Relaxed structures: amorphous In51Sn35Si14 oxide

A learned potential made each cell by melting and quenching, and DFT then relaxed it at 0 K.

A cell of the glass, with its volume free (In18O63Si5Sn13), relaxed in r2SCAN+rVV10:
99
Lattice="10.9164 0 0 0 10.9164 0 0 0 10.9164" pbc="T T T"
O 8.682 0.191 0.173
O 8.004 8.417 0.222
Sn 4.813 4.24 0.345
O 1.669 9.145 0.41
O 1.841 3.871 0.577
Sn 8.796 6.572 0.564
In 2.182 1.76 0.682
Sn 7.156 1.513 0.787
O 0.086 2.092 1.278
O 6.369 3.241 1.525
O 9.306 4.831 1.506
O 1.337 6.444 1.529
O 3.895 7.822 1.459
In 4.716 9.762 1.615
Sn 8.437 9.693 1.684
O 6.612 10.711 1.745
O 3.343 0.443 1.781
In 0.409 4.488 1.937
O 4.372 4.816 2.118
O 9.637 7.632 2.142
In 0.674 8.44 2.086
O 10.272 10.288 2.27
O 8.385 1.871 2.416
Sn 3.102 6.253 2.504
Sn 8.034 3.89 2.769
Sn 10.292 1.331 3.035
O 7.629 5.888 3.306
O 7.695 8.89 3.366
O 10.095 3.478 3.532
O 1.977 4.746 3.513
O 1.279 1.073 3.719
O 2 7.871 3.696
O 4.751 9.916 3.74
In 3.261 0.544 3.846
O 4.467 6.516 4.089
Sn 8.852 7.335 4.059
O 4.029 2.371 4.355
O 7.121 3.763 4.599
O 10.456 6.122 4.585
O 10.325 8.794 4.601
In 3.933 8.322 4.741
In 6.754 9.857 4.892
O 6.947 0.952 5.015
O 9.843 1.077 4.991
In 6.196 5.72 5.015
Sn 2.907 4.028 5.111
Sn 5.76 2.522 5.374
In 10.557 4.18 5.412
Sn 1.038 7.225 5.434
O 7.443 7.425 5.565
In 0.931 1.038 5.818
O 4.74 4.272 5.824
O 1.351 3.065 5.894
O 2.937 0.181 5.969
O 2.311 5.767 6.057
Si 10.066 9.393 6.135
O 2.511 8.372 6.228
O 5.325 9.102 6.256
O 8.505 9.858 6.33
In 8.409 1.213 6.633
O 9.438 3.089 6.833
O 10.593 7.937 6.795
O 0.196 10.385 6.828
O 5.748 6.151 7.118
O 6.234 2.174 7.252
O 10.594 5.292 7.368
Sn 3.421 9.705 7.398
Sn 6.536 7.911 7.567
In 3.749 5.943 7.8
O 3.158 3.899 8.125
Si 9.81 4.076 8.093
O 4.316 0.282 8.432
O 4.352 8.017 8.37
O 9.082 0.756 8.534
O 8.325 7.812 8.456
In 4.668 2.474 8.61
O 6.553 9.773 8.61
O 8.393 4.611 8.66
In 10.602 7.159 8.664
O 1.822 6.602 8.932
O 2.164 9.421 8.903
O 10.83 3.387 9.174
In 8.569 9.773 9.294
Si 5.431 10.578 9.478
O 5.967 3.847 9.596
In 1.745 4.612 9.6
O 10.568 9.169 9.647
Si 7.511 4.202 9.935
Si 1.07 9.887 9.986
O 1.023 0.595 10.136
O 6.077 0.997 10.096
In 10.061 1.676 10.213
O 3.915 5.703 10.17
O 10.302 6.121 10.34
In 3.255 7.781 10.296
O 4.679 9.592 10.501
O 3.891 2.55 10.6
O 8.251 2.873 10.56
O 7.224 5.501 10.888

A cell of the glass, with its volume free (In18O61Si5Sn12), relaxed in r2SCAN+rVV10:
96
Lattice="10.7131 0 0 0 10.7131 0 0 0 10.7131" pbc="T T T"
In 6.689 2.236 0.007
Si 3.14 1.247 0.126
O 1.635 7.384 0.122
Sn 8.114 7.565 0.347
O 10.484 1.47 0.426
In 5.441 9.734 0.444
In 0.088 10.101 0.471
O 4.714 1.586 0.823
O 0.767 4.787 0.757
O 6.452 6.573 0.836
Si 5.652 5.214 0.928
O 4.01 5.515 0.986
O 9.914 8.235 0.964
O 9.037 5.825 1.225
Sn 3.604 7.534 1.514
O 7.124 8.994 1.454
In 0.884 2.701 1.562
Sn 0.308 6.656 1.675
O 2.5 1.299 1.771
O 3.884 9.542 1.871
O 7.028 1.754 2.19
O 6.233 4.315 2.159
O 0.782 9.656 2.471
In 5.001 2.379 2.717
O 2.049 6.973 2.692
O 9.252 3.155 2.898
In 8.158 5 2.946
O 4.839 7.139 3.093
Sn 2.534 10.543 3.115
Si 8.239 1.909 3.287
O 1.518 3.395 3.327
O 10.329 5.919 3.407
In 6.674 8.262 3.359
O 8.94 0.49 3.618
O 8.763 8.452 3.838
O 4.322 3.833 3.981
O 4.025 0.971 4.095
O 7.14 6.328 4.223
Sn 10.284 9.733 4.19
O 0.989 0.516 4.416
Sn 0.196 4.222 4.443
O 3.111 9.114 4.443
O 7.52 2.289 4.749
In 5.161 5.651 4.681
O 6.2 9.728 4.731
In 2.222 7.23 4.885
O 9.066 4.837 5.166
In 9.297 6.944 5.171
O 0.383 8.12 5.16
Sn 4.421 10.101 5.593
In 7.677 0.341 5.68
In 4.264 2.647 5.682
O 1.251 5.445 5.683
O 10.535 2.807 5.843
O 3.978 6.846 5.999
Sn 1.108 1.32 6.234
O 9.57 10.119 6.157
O 5.52 4.209 6.311
O 5.428 1.044 6.36
O 2.724 0.131 6.511
In 8.446 3.41 6.502
O 2.462 2.801 6.625
O 8.51 7.393 7.058
O 7.212 10.066 7.426
O 8.529 1.678 7.514
In 1.578 4.445 7.464
O 4.625 9.462 7.582
O 7.727 4.874 7.816
Sn 8.972 9.277 8.026
O 0.666 0.75 8.077
In 4.3 7.432 8.127
Sn 5.748 0.463 8.287
Sn 5.672 4.389 8.288
O 6.059 6.431 8.334
Si 7.738 6.567 8.281
O 2.343 8.104 8.309
O 3.636 5.034 8.519
In 2.447 10.234 8.473
O 5.975 2.449 8.626
O 0.027 3.478 8.65
O 1.046 5.849 8.927
O 10.625 8.374 8.909
Sn 9.819 1.682 9.116
Si 1.166 7.444 9.225
O 7.585 8.2 9.208
O 3.962 0.693 9.39
O 8.786 6.254 9.522
O 9.344 10.487 9.598
O 6.641 0.221 10.061
In 9.744 4.602 10.126
O 8.538 2.932 10.178
O 5.843 4.257 10.345
In 2.595 4.767 10.333
O 4.373 8.085 10.388
O 2.438 2.715 10.484
O 2.046 10.608 10.508

A cell of the glass, with its volume free (In18O61Si5Sn12), relaxed in r2SCAN+rVV10:
96
Lattice="10.7169 0 0 0 10.7169 0 0 0 10.7169" pbc="T T T"
Sn 8.852 5.862 0.037
O 2.152 8.62 0.11
Si 8.198 1.331 0.262
O 4.839 3.349 0.298
O 3.534 5.801 0.305
O 8.081 7.688 0.313
O 10.606 5.047 0.42
O 10.119 9.261 0.416
O 5.215 8.622 0.695
In 1.525 6.567 0.792
O 6.695 1.361 0.988
O 2.259 2.861 0.987
O 3.93 0.668 1.071
O 7.572 4.714 1.17
In 0.112 2.99 1.332
Sn 5.581 10.395 1.527
O 9.08 1.519 1.64
Sn 3.691 4.253 1.644
O 1.387 0.022 1.695
In 5.702 7.147 2.068
In 9.141 8.49 2.076
O 7.52 9.858 2.249
O 0.321 7.3 2.351
Sn 2.62 1.461 2.503
O 2.205 5.37 2.568
O 9.919 4.157 2.819
O 5.099 5.303 2.789
O 7.778 6.797 2.818
Sn 7.637 1.069 3.035
O 3.642 8.262 3.04
In 1.714 9.094 2.963
Sn 8.064 4.72 3.141
O 0.863 2.169 3.213
O 3.821 2.971 3.255
O 5.68 0.528 3.401
O 10.287 9.583 3.488
In 0.489 5.49 3.824
O 2.8 0.098 3.915
O 7.294 2.996 3.885
O 5.9 7.961 4.08
In 3.7 4.685 4.536
Si 4.333 8.065 4.514
O 8.805 0.881 4.625
O 9.124 5.74 4.69
In 7.745 7.511 4.918
O 1.061 8.104 4.933
In 0.062 1.834 5.017
O 1.671 4.2 5.108
O 3.743 6.673 5.145
Si 10.494 9.176 5.052
In 4.412 0.431 5.206
O 9.147 8.69 5.745
O 4.159 9.129 5.688
O 0.444 10.494 5.776
Sn 7.776 2.07 5.898
O 9.469 3.204 5.938
O 6.195 0.832 6.212
O 4.465 3.47 6.184
In 2.199 7.287 6.534
O 7.275 6.417 6.579
O 3.077 1.136 6.681
In 8.89 5.084 6.688
O 7.029 3.727 6.787
In 2.36 3.248 6.918
O 0.207 6.469 6.941
O 0.707 1.916 7.228
O 2.779 5.417 7.208
Si 5.532 3.556 7.402
Sn 1.585 0.004 7.454
O 8.427 1.228 7.604
O 2.442 8.905 7.836
In 6.678 0.203 8.218
In 6.426 6.951 8.349
O 7.398 8.837 8.326
O 10.119 4.545 8.408
O 5.301 4.868 8.383
O 5.636 2.352 8.544
Si 0.168 6.02 8.481
In 9.888 2.368 8.563
O 10.679 10.032 8.696
O 2.89 3.394 8.939
O 4.449 7.302 8.872
Sn 3.421 5.375 9.064
O 9.815 7.029 9.235
O 7.578 5.442 9.293
O 2.413 0.295 9.374
O 1.523 6.201 9.354
O 4.993 10.515 9.388
Sn 9.033 8.96 9.475
Sn 3.664 9.021 9.581
In 3.862 1.79 9.922
O 8.103 0.028 10.026
O 8.305 2.673 10.051
In 6.566 3.805 10.14
O 0.003 1.641 10.357
Sn 0.857 10.47 10.557

A cell of the glass, with its volume free (In18O63Si5Sn13), relaxed in r2SCAN+rVV10:
99
Lattice="10.9157 0 0 0 10.9157 0 0 0 10.9157" pbc="T T T"
O 5.978 1.317 0.248
O 3.871 3.217 0.267
Sn 10.827 3.179 0.315
O 8.302 10.451 0.443
O 0.932 4.861 0.547
O 6.993 7.699 0.497
In 4.441 10.891 0.51
O 2.357 0.499 0.675
In 10.601 6.51 0.781
O 8.632 5.327 0.892
O 3.518 5.981 0.869
O 9.739 1.681 1.068
In 5.844 3.068 1.303
Sn 8.442 8.77 1.521
Sn 2.781 4.299 1.579
In 5.229 7.741 1.593
O 1.416 2.654 1.774
O 4.377 9.62 2.046
Si 2.064 1.169 2.117
O 7.687 3.2 2.388
O 9.928 7.599 2.373
Si 8.288 4.733 2.464
O 6.94 8.677 2.849
O 3.518 1.401 2.878
O 4.613 3.957 2.864
O 9.497 10.088 2.855
O 9.778 4.729 3.047
O 7.122 5.712 3.006
O 6.854 0.435 3.113
O 1.335 0.205 3.218
In 8.734 1.312 3.185
O 1.826 4.9 3.251
O 4.486 6.823 3.302
O 1.907 8.588 3.373
Sn 10.854 8.861 3.68
In 3.388 10.137 3.796
O 10.525 2.023 3.94
Si 6.721 9.943 3.863
In 2.479 6.688 3.988
Sn 5.565 5.42 4.24
In 0.239 3.944 4.377
In 3.678 2.883 4.516
O 5.27 9.681 4.593
O 0.203 7.086 4.792
Sn 0.754 0.941 5.23
O 1.777 2.68 5.204
O 7.719 9.52 5.163
O 8.416 1.307 5.27
O 3.771 4.881 5.333
O 6.61 4.169 5.441
O 10.905 9.877 5.46
O 4.882 1.682 5.659
O 2.542 10.832 5.741
O 2.918 7.397 5.843
O 5.673 6.606 5.951
In 6.871 2.179 6.247
In 6.197 8.629 6.249
O 10.623 4.481 6.404
Sn 10.245 6.437 6.447
O 8.312 6.609 6.419
In 8.987 10.636 6.601
In 1.768 8.872 6.673
O 10.636 1.184 6.985
Sn 3.877 6.052 7.047
O 4.574 9.799 7.107
Sn 4.014 0.784 7.231
Sn 7.092 5.245 7.21
O 7.13 0.338 7.432
O 8.006 3.458 7.592
O 0.454 7.419 7.684
In 10.015 2.928 7.965
O 5.272 4.915 8.004
O 2.754 2.048 8.084
O 9.042 9.175 8.147
O 6.102 7.813 8.161
O 5.434 2.002 8.339
O 3.299 7.637 8.296
O 1.408 9.927 8.34
O 2.816 5.158 8.728
Sn 4.653 9.027 8.958
In 4.082 3.461 9.096
O 7.896 5.905 9.118
Sn 6.803 0.865 9.343
In 10.816 8.83 9.273
In 7.694 8.129 9.443
O 3.767 10.836 9.398
In 1.689 0.697 9.486
O 8.753 1.324 9.546
O 0.571 2.458 9.54
O 6.24 9.917 9.85
O 9.486 4.025 9.913
Sn 2.803 6.719 10.072
Si 8.067 4.793 10.303
O 10.809 10.696 10.41
O 6.715 3.987 10.557
O 1.112 7.549 10.565
O 9.445 7.974 10.685
O 4.139 8.164 10.678
Si 9.441 0.52 10.815

A cell of the glass, with its volume free (In18O61Si5Sn12), relaxed in r2SCAN+rVV10:
96
Lattice="10.6323 0 0 0 10.6323 0 0 0 10.6323" pbc="T T T"
O 3.908 0.87 0.07
O 7.157 5.353 0.109
O 9.059 0.831 0.494
O 0.003 7.324 0.618
O 4.548 8.286 0.595
O 9.802 4.225 0.752
Si 0.587 8.806 1.037
Sn 0.883 3.097 1.181
O 5.419 3.515 1.16
In 3.694 6.653 1.515
O 7.715 8.014 1.555
O 6.204 0.667 1.739
Sn 4.297 1.925 1.726
O 2.042 8.665 1.754
O 10.088 9.532 1.946
Si 9.683 0.508 1.98
In 5.937 9.08 1.951
O 0.397 1.366 2.107
O 2.716 3.192 2.064
In 0.015 5.877 2.141
In 6.846 4.968 2.215
O 2.167 5.9 2.618
O 7.973 3.283 2.684
O 5.339 6.205 2.74
O 0.34 3.948 3.012
O 3.532 0.632 3.136
O 8.655 0.531 3.216
O 8.673 5.805 3.188
O 4.384 8.626 3.325
In 8.76 7.963 3.444
Sn 7.063 1.709 3.473
O 5.23 2.659 3.522
O 0.142 7.553 3.516
In 2.509 9.483 3.643
Sn 2.221 4.339 3.914
O 6.986 8.759 4.023
In 9.208 3.944 4.308
In 4.694 7.082 4.633
O 5.962 0.444 4.705
Sn 4.173 1.578 4.855
O 2.439 2.612 4.86
O 3.755 5.136 4.996
O 1.072 10.072 4.99
O 0.85 5.204 5.169
O 7.717 2.564 5.255
O 2.638 7.882 5.251
Si 6.622 9.705 5.282
Sn 0.672 7.125 5.407
O 6.103 5.969 5.733
In 1.151 1.304 5.938
O 10.381 2.839 5.904
O 9.318 7.816 5.855
O 7.932 10.252 6.095
O 3.36 0.342 6.188
O 9.058 4.987 6.23
O 5.524 8.941 6.188
O 4.949 2.638 6.483
Sn 4.832 4.625 6.612
In 2.264 9.271 6.896
Si 10.068 3.975 7.03
In 7.603 1.664 7.105
In 7.658 6.249 7.086
O 0.93 7.68 7.308
Sn 9.255 9.255 7.354
O 0.39 10.456 7.476
O 2.094 2.167 7.662
O 0.572 4.718 7.928
O 3.29 5.293 7.921
O 7.462 8.118 7.965
In 3.993 1.317 8.125
O 9.139 3.155 8.141
O 6.258 4.755 8.082
O 5.997 0.599 8.17
O 4.814 7.327 8.213
Sn 5.659 9.134 8.234
O 8.617 0.387 8.482
O 3.644 9.793 8.497
Sn 2.069 3.695 8.924
O 8.985 5.991 8.98
Si 3.693 6.509 9.004
In 0.441 6.715 9.139
O 4.028 3.112 9.226
O 9.741 8.557 9.185
In 10.49 0.593 9.419
O 2.435 7.363 9.562
O 7.131 2.754 9.745
Sn 8.614 4.175 9.847
Sn 5.575 4.158 9.939
O 0.934 2.248 10.005
O 6.575 9.36 10.075
In 8.055 7.712 10.167
In 7.12 0.724 10.278
O 4.326 5.723 10.3
O 1.03 9.812 10.449
O 1.587 4.78 10.522
In 3.135 9.593 10.564

A cell of the glass, with its volume free (In18O63Si5Sn13), relaxed in r2SCAN+rVV10:
99
Lattice="10.9171 0 0 0 10.9171 0 0 0 10.9171" pbc="T T T"
O 4.746 1.759 0.196
O 10.227 7.621 0.165
O 1.963 4.358 0.527
O 1.815 10.333 0.58
In 0.869 6.269 0.718
O 7.468 8.528 0.777
In 3.525 8.78 0.825
O 5.051 7.059 0.947
O 10.176 4.806 0.986
O 8.834 0.009 1.12
Si 4.062 5.737 1.157
O 8.477 2.738 1.314
In 9.446 8.968 1.585
Si 4.501 1.164 1.658
O 0.349 1.446 1.703
In 6.575 3.564 1.805
O 4.859 10.481 1.807
In 1.361 3.177 2.038
O 2.79 6.383 2.002
O 4.743 4.637 2.123
O 7.624 5.431 2.056
Sn 6.792 7.26 2.083
O 2.955 1.439 2.22
Sn 9.412 1.393 2.45
O 5.441 2.019 2.637
Sn 1.531 10.861 2.563
O 0.313 6.289 2.814
O 2.841 9.27 2.797
Sn 9.483 5.295 2.912
O 8.683 7.588 3.039
O 10.658 10.032 3.034
O 10.513 3.535 3.364
O 5.629 7.912 3.471
O 2.3 4.018 3.72
Sn 4.708 9.601 3.694
In 4.38 3.459 3.901
O 6.513 3.733 4.028
Sn 1.956 6.174 3.951
O 1.309 0.915 4.425
O 9.108 1.318 4.354
O 6.01 10.657 4.606
O 8.927 5.515 4.832
O 3.701 6.494 4.808
O 1.241 7.92 4.756
O 4.044 1.849 5.202
In 0.681 3.3 5.17
In 8.717 7.567 5.205
In 10.353 10.8 5.236
O 3.381 9.719 5.314
In 6.839 5.065 5.441
O 8.802 9.526 5.647
O 1.36 5.26 5.842
O 6.648 7.07 5.77
Si 2.099 8.755 5.802
Sn 2.671 0.638 6.034
O 4.627 4.282 5.969
In 7.001 10.344 6.316
O 1.176 10.009 6.377
O 10.124 3.621 6.748
Sn 3.521 5.891 6.679
O 6.825 1.473 6.762
O 1.63 2.192 6.752
Sn 5.078 2.5 6.867
O 2.724 7.847 7.021
O 9.635 0.941 7.09
Sn 8.438 2.591 7.177
O 7.001 4.007 7.315
O 8.441 7.161 7.327
O 4.151 0.764 7.49
Si 6.72 7.313 7.468
O 6.296 8.9 7.614
O 5.268 6.347 7.693
In 0.292 5.251 7.774
In 0.201 1.937 8.243
O 2.517 5.37 8.312
O 0.13 7.294 8.263
O 4.52 3.302 8.657
In 1.858 8.251 8.861
O 2.066 10.267 8.914
O 8.951 2.445 9.214
O 0.754 3.691 9.153
In 5.833 5.027 9.233
O 9.446 5.354 9.199
O 7.01 6.984 9.231
Sn 9.243 7.396 9.229
O 8.708 9.304 9.349
O 6.7 0.244 9.448
In 4.573 0.537 9.497
Sn 2.742 3.768 9.656
O 10.875 0.616 9.863
O 2.394 1.653 9.906
In 6.555 9.063 9.853
In 8.712 0.386 9.972
O 4.5 9.418 10.042
Si 1.527 0.265 10.132
O 4.133 5.11 10.54
Sn 8.953 3.982 10.563
O 6.979 4.159 10.655
O 2.27 7.477 10.666
